Relaxed crystal structures

SmScMg2 (Fm-3m), relaxed in r2SCAN:
{"group": "Fm-3m", "cell": {"a": 7.45}, "sites": [["Sm", "4a", 0, 0, 0], ["Sc", "4b", 0.5, 0.5, 0.5], ["Mg", "8c", 0.25, 0.25, 0.25]]}

SmMg2Zr (Fm-3m), relaxed in r2SCAN:
{"group": "Fm-3m", "cell": {"a": 7.394}, "sites": [["Sm", "4a", 0, 0, 0], ["Zr", "4b", 0.5, 0.5, 0.5], ["Mg", "8c", 0.25, 0.25, 0.25]]}

MgZr (Pm-3m), relaxed in r2SCAN:
{"group": "Pm-3m", "cell": {"a": 3.519}, "sites": [["Zr", "1a", 0, 0, 0], ["Mg", "1b", 0.5, 0.5, 0.5]]}

SmThMg2 (Fm-3m), relaxed in r2SCAN:
{"group": "Fm-3m", "cell": {"a": 7.685}, "sites": [["Sm", "4a", 0, 0, 0], ["Th", "4b", 0.5, 0.5, 0.5], ["Mg", "8c", 0.25, 0.25, 0.25]]}

ThMg (Pm-3m), relaxed in r2SCAN:
{"group": "Pm-3m", "cell": {"a": 3.85}, "sites": [["Th", "1a", 0, 0, 0], ["Mg", "1b", 0.5, 0.5, 0.5]]}

SmMgAu2 (Fm-3m), relaxed in r2SCAN:
{"group": "Fm-3m", "cell": {"a": 6.984}, "sites": [["Sm", "4a", 0, 0, 0], ["Mg", "4b", 0.5, 0.5, 0.5], ["Au", "8c", 0.25, 0.25, 0.25]]}
